Relaxed structures from a DFT study of the etch step (*O)3SiBr + H2O(g) → (*O)3Si(OH) + HBr(g) (H2O replacing Br) on α-cristobalite SiO2(101) with 4.9 single silanols per nm²

They can include metastable forms, forms that only their symmetry keeps from distorting, and reference structures, such as a clean host or a free molecule. Many lattices were held, and may come from another functional. Learned potentials proposed many of the starting structures, and made any amorphous part.

A slab (1 Br, 17 H, 64 O and 32 Si atoms), relaxed in r2SCAN+rVV10 with the first 40 atoms held:
114
Lattice="12.8567 0 0 -2.0524 12.6918 0 0 0 25" pbc="T T F"
H 7.08 2.814 6
H 3.353 5.987 6
H -0.375 9.16 6
H 8.755 12.333 6
H 1.73 0.184 6.474
H 10.859 3.357 6.474
H 7.132 6.53 6.474
H 3.405 9.703 6.474
O 5.86 1.102 7.332
O 2.133 4.275 7.332
O 11.262 7.448 7.332
O 7.535 10.621 7.332
Si 6.589 2.542 7.355
Si 2.862 5.715 7.355
Si -0.866 8.888 7.355
Si 8.264 12.061 7.355
Si 2.254 0.295 7.843
O 9.267 0.518 7.774
Si 11.383 3.467 7.843
O 5.539 3.691 7.774
Si 7.656 6.64 7.843
O 1.812 6.864 7.774
Si 3.929 9.813 7.843
O 10.941 10.037 7.774
O 0 2.816 7.898
O 9.129 5.989 7.898
O 5.402 9.162 7.898
O 1.675 12.335 7.898
Si 5.232 0.017 8.345
O 2.383 1.84 8.29
Si 1.505 3.19 8.345
O 11.512 5.013 8.29
Si 10.634 6.363 8.345
O 7.785 8.186 8.29
Si 6.907 9.536 8.345
O 4.058 11.358 8.29
O 7.806 2.577 8.414
O 4.078 5.75 8.414
O 0.351 8.923 8.414
O 9.481 12.096 8.414
Si 9.111 1.723 8.843
Si 5.381 4.896 8.85
O 10.41 2.681 8.861
O 6.681 5.851 8.866
Si 1.645 8.062 8.853
O 2.952 9.015 8.87
Si 10.77 11.239 8.851
O -0.77 12.18 8.87
O 1.543 3.792 9.84
O 10.699 7.015 9.813
O 6.936 10.165 9.837
O 5.277 0.583 9.866
O 8.938 1.143 10.327
O 1.412 7.46 10.336
O 10.461 10.705 10.344
O 5.197 4.337 10.355
O 0.126 2.022 11.204
O 9.223 5.309 11.152
Si 10.024 6.711 11.238
Si 4.65 0.34 11.337
Si 0.87 3.461 11.263
O 5.449 8.575 11.269
Si 6.331 9.948 11.315
O 1.788 11.623 11.32
O 3.628 1.566 11.638
O -0.197 4.621 11.609
O 9 7.896 11.592
O 5.468 11.223 11.756
Si 9.385 1.377 11.863
Si 5.689 4.555 11.883
Si 1.877 7.6 11.878
O -0.368 10.189 11.871
Si 11.011 10.816 11.857
O 3.39 7.06 12.043
O 10.841 0.712 12.122
O 7.161 3.95 12.129
O 9.578 2.948 12.214
Si 8.72 4.305 12.328
O 5.784 6.126 12.273
Si 4.911 7.483 12.337
Si 1.128 10.549 12.339
Si 12.388 1.057 12.374
O 2.016 3.473 12.41
O 11.181 6.683 12.368
O 1.893 9.136 12.354
O 7.484 9.833 12.438
O -1.703 12.351 12.37
O 5.75 0.371 12.523
Si -0.401 5.762 12.741
O 8.262 0.739 12.785
Si 3.403 2.716 12.754
O 4.635 3.76 12.824
O 0.909 6.707 12.817
Si 8.795 8.969 12.786
O 10.057 9.98 12.857
Si 5.061 12.259 12.956
O 3.78 10.701 13.454
H 4.209 9.862 13.737
O -0.272 1.826 13.808
O 8.959 5.037 13.771
O 4.992 8.173 13.827
O 1.159 11.14 13.869
H 0.7 11.973 14.024
H 9.861 4.971 14.122
H 3.107 10.922 14.121
H 0.607 1.778 14.202
O 3.149 2.029 14.217
H -0.536 4.114 14.24
O -0.781 5.046 14.154
H 8.716 7.26 14.222
H 5.867 8.235 14.233
O 8.514 8.205 14.189
H 3.912 1.926 14.793
Br 5.531 12.104 15.185

A slab (1 Br, 17 H, 64 O and 32 Si atoms), relaxed in r2SCAN+rVV10 with the first 40 atoms held:
114
Lattice="12.8567 0 0 -2.0524 12.6918 0 0 0 25" pbc="T T F"
H 7.08 2.814 6
H 3.353 5.987 6
H -0.375 9.16 6
H 8.755 12.333 6
H 1.73 0.184 6.474
H 10.859 3.357 6.474
H 7.132 6.53 6.474
H 3.405 9.703 6.474
O 5.86 1.102 7.332
O 2.133 4.275 7.332
O 11.262 7.448 7.332
O 7.535 10.621 7.332
Si 6.589 2.542 7.355
Si 2.862 5.715 7.355
Si -0.866 8.888 7.355
Si 8.264 12.061 7.355
Si 2.254 0.295 7.843
O 9.267 0.518 7.774
Si 11.383 3.467 7.843
O 5.539 3.691 7.774
Si 7.656 6.64 7.843
O 1.812 6.864 7.774
Si 3.929 9.813 7.843
O 10.941 10.037 7.774
O 0 2.816 7.898
O 9.129 5.989 7.898
O 5.402 9.162 7.898
O 1.675 12.335 7.898
Si 5.232 0.017 8.345
O 2.383 1.84 8.29
Si 1.505 3.19 8.345
O 11.512 5.013 8.29
Si 10.634 6.363 8.345
O 7.785 8.186 8.29
Si 6.907 9.536 8.345
O 4.058 11.358 8.29
O 7.806 2.577 8.414
O 4.078 5.75 8.414
O 0.351 8.923 8.414
O 9.481 12.096 8.414
Si 10.773 11.236 8.849
Si 9.109 1.721 8.85
O 10.409 2.677 8.866
Si 5.38 4.895 8.855
O 6.683 5.849 8.865
Si 1.65 8.066 8.857
O 2.954 9.021 8.865
O -0.773 12.185 8.869
O 1.536 3.829 9.824
O 10.668 7.012 9.819
O 6.951 10.186 9.817
O 5.233 0.606 9.855
O 10.496 10.653 10.326
O 8.931 1.149 10.352
O 5.201 4.34 10.363
O 1.463 7.5 10.359
O 0.142 2.114 11.236
O 9.235 5.314 11.208
O 5.483 8.5 11.192
Si 6.281 9.908 11.248
Si 4.603 0.389 11.328
Si 0.883 3.555 11.27
Si 10.003 6.74 11.256
O 1.754 11.677 11.382
O -0.164 4.738 11.611
O 8.963 7.926 11.6
O 5.256 11.112 11.588
O 3.629 1.625 11.681
Si 11.041 10.807 11.841
Si 9.442 1.357 11.877
Si 5.69 4.554 11.896
Si 1.932 7.69 11.901
O -0.355 10.134 11.921
O 10.909 0.741 12.11
O 7.162 3.937 12.132
O 3.418 7.097 12.125
O -1.649 12.363 12.245
O 9.538 2.917 12.276
O 5.806 6.119 12.289
O 2.029 9.245 12.327
O 5.796 0.391 12.436
Si 12.467 1.071 12.368
O 2.045 3.601 12.392
Si 8.712 4.301 12.369
O 11.164 6.757 12.382
Si 4.959 7.491 12.357
O 7.426 9.922 12.386
Si 1.118 10.583 12.406
Si -0.383 5.878 12.745
Si 5.093 12.246 12.722
O 8.395 0.56 12.823
Si 3.377 2.778 12.797
O 0.901 6.857 12.83
Si 8.74 9.047 12.75
O 10.016 10.035 12.831
O 4.647 3.778 12.853
O -0.163 1.741 13.834
O 8.945 5.011 13.818
O 5.175 8.251 13.792
O 0.959 11.157 13.9
H 0.728 1.658 14.205
O 3.021 2.147 14.247
H 9.851 4.963 14.161
O -0.757 5.176 14.167
H 6.071 8.186 14.158
O 8.372 8.324 14.162
H 4.927 10.513 14.174
O 4.922 11.484 14.177
H 8.72 7.435 14.309
H -0.336 4.334 14.374
H 1.665 11.505 14.459
H 3.678 1.614 14.72
H 3.97 12.114 15.22
Br 5.004 0.04 16.134

A slab (1 Br, 17 H, 64 O and 32 Si atoms), relaxed in r2SCAN+rVV10 with the first 40 atoms held:
114
Lattice="12.8567 0 0 -2.0524 12.6918 0 0 0 25" pbc="T T F"
H 7.08 2.814 6
H 3.353 5.987 6
H -0.375 9.16 6
H 8.755 12.333 6
H 1.73 0.184 6.474
H 10.859 3.357 6.474
H 7.132 6.53 6.474
H 3.405 9.703 6.474
O 5.86 1.102 7.332
O 2.133 4.275 7.332
O 11.262 7.448 7.332
O 7.535 10.621 7.332
Si 6.589 2.542 7.355
Si 2.862 5.715 7.355
Si -0.866 8.888 7.355
Si 8.264 12.061 7.355
Si 2.254 0.295 7.843
O 9.267 0.518 7.774
Si 11.383 3.467 7.843
O 5.539 3.691 7.774
Si 7.656 6.64 7.843
O 1.812 6.864 7.774
Si 3.929 9.813 7.843
O 10.941 10.037 7.774
O 0 2.816 7.898
O 9.129 5.989 7.898
O 5.402 9.162 7.898
O 1.675 12.335 7.898
Si 5.232 0.017 8.345
O 2.383 1.84 8.29
Si 1.505 3.19 8.345
O 11.512 5.013 8.29
Si 10.634 6.363 8.345
O 7.785 8.186 8.29
Si 6.907 9.536 8.345
O 4.058 11.358 8.29
O 7.806 2.577 8.414
O 4.078 5.75 8.414
O 0.351 8.923 8.414
O 9.481 12.096 8.414
Si 9.11 1.723 8.847
Si 1.647 8.063 8.849
O 10.409 2.68 8.864
Si 5.378 4.892 8.855
O 6.68 5.85 8.865
O 2.953 9.017 8.869
Si 10.778 11.237 8.853
O -0.772 12.19 8.866
O 5.26 0.625 9.841
O 1.544 3.84 9.819
O 10.677 7.022 9.814
O 6.893 10.157 9.84
O 8.947 1.155 10.349
O 1.42 7.454 10.328
O 10.551 10.671 10.347
O 5.198 4.319 10.356
O 0.143 2.14 11.229
O 9.183 5.377 11.195
Si 9.995 6.777 11.247
Si 4.609 0.406 11.3
Si 0.89 3.575 11.264
Si 6.279 9.952 11.317
O 1.75 11.701 11.326
O 5.461 8.555 11.36
O 3.611 1.636 11.613
O -0.153 4.762 11.601
O 8.99 7.989 11.584
O 5.296 11.187 11.68
Si 9.458 1.415 11.864
Si 5.685 4.534 11.888
Si 1.918 7.66 11.852
Si 11.082 10.847 11.869
O -0.309 10.196 12.011
O 10.913 0.778 12.126
O 7.161 3.926 12.125
O 3.384 7.014 12.053
O 9.581 2.986 12.213
O 2.066 9.222 12.214
Si 8.704 4.335 12.346
O 5.795 6.103 12.261
O -1.633 12.408 12.269
O 5.782 0.448 12.423
Si 12.471 1.11 12.374
O 2.051 3.62 12.392
O 11.15 6.758 12.381
Si 4.899 7.44 12.395
O 7.468 9.966 12.408
Si 1.216 10.591 12.387
Si -0.391 5.89 12.741
O 8.386 0.689 12.828
Si 3.371 2.757 12.758
O 4.644 3.752 12.849
O 0.88 6.892 12.836
Si 8.777 9.084 12.763
O 10.053 10.075 12.849
Si 5.094 12.355 12.783
O -0.154 1.81 13.829
O 8.929 5.032 13.803
O 4.921 8.017 13.921
O 1.394 11.174 13.88
H 0.748 1.751 14.179
O 3.009 2.047 14.177
H 9.83 4.98 14.156
O -0.737 5.174 14.163
H 8.707 7.408 14.248
O 8.459 8.337 14.168
H -0.389 4.285 14.305
H 5.772 8.293 14.285
H 3.483 1.244 14.422
H 1.789 10.525 14.51
Br 4.916 11.508 14.798
H 3.345 8.844 14.856
O 2.538 9.141 15.309
H 1.985 8.355 15.375

A slab (1 Br, 17 H, 64 O and 32 Si atoms), relaxed in r2SCAN+rVV10 with the first 40 atoms held:
114
Lattice="12.8567 0 0 -2.0524 12.6918 0 0 0 25" pbc="T T F"
H 7.08 2.814 6
H 3.353 5.987 6
H -0.375 9.16 6
H 8.755 12.333 6
H 1.73 0.184 6.474
H 10.859 3.357 6.474
H 7.132 6.53 6.474
H 3.405 9.703 6.474
O 5.86 1.102 7.332
O 2.133 4.275 7.332
O 11.262 7.448 7.332
O 7.535 10.621 7.332
Si 6.589 2.542 7.355
Si 2.862 5.715 7.355
Si -0.866 8.888 7.355
Si 8.264 12.061 7.355
Si 2.254 0.295 7.843
O 9.267 0.518 7.774
Si 11.383 3.467 7.843
O 5.539 3.691 7.774
Si 7.656 6.64 7.843
O 1.812 6.864 7.774
Si 3.929 9.813 7.843
O 10.941 10.037 7.774
O 0 2.816 7.898
O 9.129 5.989 7.898
O 5.402 9.162 7.898
O 1.675 12.335 7.898
Si 5.232 0.017 8.345
O 2.383 1.84 8.29
Si 1.505 3.19 8.345
O 11.512 5.013 8.29
Si 10.634 6.363 8.345
O 7.785 8.186 8.29
Si 6.907 9.536 8.345
O 4.058 11.358 8.29
O 7.806 2.577 8.414
O 4.078 5.75 8.414
O 0.351 8.923 8.414
O 9.481 12.096 8.414
Si 9.101 1.722 8.84
O 10.411 2.668 8.869
Si 5.38 4.891 8.852
O 6.68 5.852 8.864
Si 1.65 8.063 8.857
O 2.953 9.02 8.866
Si 10.778 11.237 8.853
O -0.772 12.19 8.869
O 5.243 0.641 9.835
O 1.559 3.82 9.829
O 10.689 7.019 9.815
O 6.922 10.173 9.831
O 8.852 1.149 10.329
O 5.221 4.29 10.341
O 1.457 7.488 10.354
O 10.557 10.668 10.351
O 9.282 5.314 11.205
Si 4.636 0.407 11.31
O 0.207 2.132 11.298
Si 0.956 3.565 11.3
Si 10.048 6.738 11.261
O 5.512 8.519 11.3
Si 6.306 9.921 11.299
O 1.838 11.664 11.343
O -0.096 4.746 11.631
O 9.019 7.932 11.614
O 3.62 1.601 11.682
O 5.304 11.138 11.674
Si 9.471 1.346 11.805
O 10.929 0.672 11.874
Si 5.748 4.515 11.859
Si 1.976 7.662 11.882
Si 11.095 10.841 11.868
O -0.29 10.204 12.005
O 7.224 3.894 12.081
O 3.449 7.031 12.057
O 9.617 2.897 12.219
O 5.871 6.086 12.197
Si 12.427 1.079 12.343
Si 8.767 4.27 12.341
O 2.091 9.222 12.29
O -1.639 12.389 12.31
O 5.861 0.466 12.38
O 2.123 3.606 12.413
O 11.212 6.755 12.382
Si 4.98 7.422 12.38
O 7.499 9.947 12.393
Si 1.23 10.584 12.396
O 8.49 0.566 12.845
Si 3.452 2.761 12.815
O 4.722 3.755 12.839
Si -0.333 5.882 12.762
O 0.943 6.87 12.847
Si 8.796 9.051 12.758
Si 5.125 12.318 12.758
O 10.067 10.059 12.86
O 12.475 1.766 13.813
O 8.992 4.948 13.806
O 5.093 7.998 13.886
O 1.249 11.205 13.895
H 9.9 4.915 14.144
O -0.715 5.179 14.18
H 5.974 8.159 14.246
O 8.46 8.358 14.187
O 3.334 2.137 14.299
H 8.774 7.458 14.336
H 2.711 1.417 14.437
H -0.294 4.335 14.383
H 2.092 11.23 14.362
H 12.015 1.196 14.462
H 8.047 12.362 14.498
H 9.336 11.538 14.558
Br 4.84 11.467 14.771
O 8.938 12.362 14.87

A slab (1 Br, 17 H, 64 O and 32 Si atoms), relaxed in r2SCAN+rVV10 with the first 40 atoms held:
114
Lattice="12.8567 0 0 -2.0524 12.6918 0 0 0 25" pbc="T T F"
H 7.08 2.814 6
H 3.353 5.987 6
H -0.375 9.16 6
H 8.755 12.333 6
H 1.73 0.184 6.474
H 10.859 3.357 6.474
H 7.132 6.53 6.474
H 3.405 9.703 6.474
O 5.86 1.102 7.332
O 2.133 4.275 7.332
O 11.262 7.448 7.332
O 7.535 10.621 7.332
Si 6.589 2.542 7.355
Si 2.862 5.715 7.355
Si -0.866 8.888 7.355
Si 8.264 12.061 7.355
Si 2.254 0.295 7.843
O 9.267 0.518 7.774
Si 11.383 3.467 7.843
O 5.539 3.691 7.774
Si 7.656 6.64 7.843
O 1.812 6.864 7.774
Si 3.929 9.813 7.843
O 10.941 10.037 7.774
O 0 2.816 7.898
O 9.129 5.989 7.898
O 5.402 9.162 7.898
O 1.675 12.335 7.898
Si 5.232 0.017 8.345
O 2.383 1.84 8.29
Si 1.505 3.19 8.345
O 11.512 5.013 8.29
Si 10.634 6.363 8.345
O 7.785 8.186 8.29
Si 6.907 9.536 8.345
O 4.058 11.358 8.29
O 7.806 2.577 8.414
O 4.078 5.75 8.414
O 0.351 8.923 8.414
O 9.481 12.096 8.414
Si 9.108 1.72 8.849
Si 5.379 4.894 8.845
O 10.408 2.677 8.865
O 6.68 5.851 8.867
Si 1.649 8.065 8.853
O 2.954 9.02 8.866
Si 10.779 11.237 8.85
O -0.772 12.191 8.866
O 5.239 0.64 9.838
O 1.55 3.836 9.82
O 10.643 7.005 9.825
O 6.924 10.168 9.831
O 8.937 1.132 10.346
O 5.199 4.294 10.334
O 1.445 7.485 10.345
O 10.561 10.66 10.339
O 0.122 2.149 11.223
Si 4.607 0.406 11.304
Si 0.892 3.573 11.265
O 9.207 5.381 11.299
Si 10.01 6.788 11.293
O 5.466 8.559 11.316
Si 6.306 9.941 11.299
O 1.82 11.661 11.335
O -0.138 4.767 11.604
O 9.009 8.001 11.646
O 5.309 11.177 11.643
O 3.598 1.611 11.664
Si 5.713 4.518 11.849
Si 9.474 1.378 11.856
Si 1.964 7.656 11.871
Si -1.747 10.853 11.852
O 3.438 7.019 12.039
O -0.287 10.185 11.99
O 10.927 0.731 12.097
O 7.17 3.867 12.1
O 9.595 2.946 12.197
O 5.843 6.084 12.209
O -1.586 12.418 12.224
O 2.103 9.216 12.28
O 5.809 0.456 12.4
Si 12.48 1.094 12.354
O 2.05 3.588 12.394
Si 8.708 4.285 12.383
O 11.203 6.784 12.383
Si 4.966 7.428 12.37
O 7.473 9.959 12.407
Si 1.225 10.573 12.389
Si 5.105 12.342 12.736
O 8.414 0.642 12.846
Si 3.383 2.766 12.791
O 4.679 3.75 12.831
Si -0.356 5.894 12.752
O 0.936 6.866 12.837
Si 8.809 9.125 12.806
O 10.079 10.12 12.851
O -0.168 1.768 13.822
O 8.817 4.85 13.897
O 5.225 7.931 13.893
O 1.237 11.168 13.894
H 4.95 8.823 14.14
H 0.692 1.629 14.24
H 9.696 5.078 14.229
O -0.709 5.179 14.168
O 3.125 2.15 14.261
H -0.36 4.292 14.316
O 8.652 8.479 14.277
H 2.084 11.342 14.318
H 6.009 2.779 14.422
H 7.833 8.005 14.457
Br 4.813 11.371 14.719
H 3.936 1.999 14.784
O 5.785 2.089 15.06
H 6.265 2.32 15.862

A slab (1 Br, 17 H, 64 O and 32 Si atoms), relaxed in r2SCAN+rVV10 with the first 40 atoms held:
114
Lattice="12.8567 0 0 -2.0524 12.6918 0 0 0 25" pbc="T T F"
H 7.08 2.814 6
H 3.353 5.987 6
H -0.375 9.16 6
H 8.755 12.333 6
H 1.73 0.184 6.474
H 10.859 3.357 6.474
H 7.132 6.53 6.474
H 3.405 9.703 6.474
O 5.86 1.102 7.332
O 2.133 4.275 7.332
O 11.262 7.448 7.332
O 7.535 10.621 7.332
Si 6.589 2.542 7.355
Si 2.862 5.715 7.355
Si -0.866 8.888 7.355
Si 8.264 12.061 7.355
Si 2.254 0.295 7.843
O 9.267 0.518 7.774
Si 11.383 3.467 7.843
O 5.539 3.691 7.774
Si 7.656 6.64 7.843
O 1.812 6.864 7.774
Si 3.929 9.813 7.843
O 10.941 10.037 7.774
O 0 2.816 7.898
O 9.129 5.989 7.898
O 5.402 9.162 7.898
O 1.675 12.335 7.898
Si 5.232 0.017 8.345
O 2.383 1.84 8.29
Si 1.505 3.19 8.345
O 11.512 5.013 8.29
Si 10.634 6.363 8.345
O 7.785 8.186 8.29
Si 6.907 9.536 8.345
O 4.058 11.358 8.29
O 7.806 2.577 8.414
O 4.078 5.75 8.414
O 0.351 8.923 8.414
O 9.481 12.096 8.414
Si 9.108 1.722 8.845
Si 5.38 4.892 8.849
O 10.41 2.677 8.865
O 6.679 5.851 8.865
Si 1.65 8.062 8.86
O 2.952 9.023 8.865
Si 10.776 11.238 8.851
O -0.772 12.188 8.868
O 5.254 0.628 9.841
O 1.538 3.822 9.83
O 10.667 7.025 9.812
O 6.897 10.178 9.828
O 8.924 1.145 10.34
O 5.209 4.289 10.339
O 10.53 10.681 10.346
O 1.47 7.473 10.352
O 0.126 2.125 11.242
O 9.189 5.37 11.199
Si 9.99 6.778 11.249
Si 4.605 0.42 11.299
Si 0.878 3.56 11.275
O 5.448 8.578 11.324
Si 6.266 9.972 11.297
O 1.74 11.718 11.344
O 3.6 1.649 11.612
O -0.161 4.745 11.617
O 8.976 7.985 11.589
O 5.284 11.21 11.654
Si 9.445 1.398 11.852
Si 5.712 4.545 11.858
Si 1.939 7.673 11.897
Si 11.063 10.838 11.866
O -0.329 10.184 11.984
O 10.894 0.735 12.087
O 7.173 3.915 12.127
O 3.415 7.057 12.124
O 9.593 2.967 12.192
O 5.832 6.119 12.171
O 2.049 9.245 12.246
Si 8.721 4.319 12.346
O -1.639 12.395 12.292
O 5.77 0.458 12.428
Si 12.44 1.088 12.368
O 2.036 3.578 12.411
O 11.149 6.766 12.375
Si 4.952 7.457 12.391
O 7.456 9.988 12.388
Si 1.184 10.593 12.377
Si -0.396 5.894 12.743
O 8.374 0.69 12.831
Si 3.402 2.782 12.75
O 4.652 3.799 12.836
O 0.884 6.87 12.821
Si 8.749 9.091 12.753
Si 5.082 12.355 12.779
O 10.039 10.064 12.85
O -0.239 1.78 13.835
O 8.956 4.991 13.81
O 5.132 7.997 13.911
O 1.312 11.115 13.91
H 9.869 4.967 14.137
H 1.274 12.058 14.1
O 3.196 2.012 14.18
O -0.788 5.187 14.159
H 6.029 8.195 14.216
O 8.375 8.363 14.157
H 0.6 1.626 14.284
H 8.744 7.488 14.326
H -0.37 4.344 14.366
Br 4.882 11.472 14.772
H 3.739 2.299 14.919
H 3.48 8.534 14.924
H 2.298 9.496 15.008
O 2.573 8.603 15.25
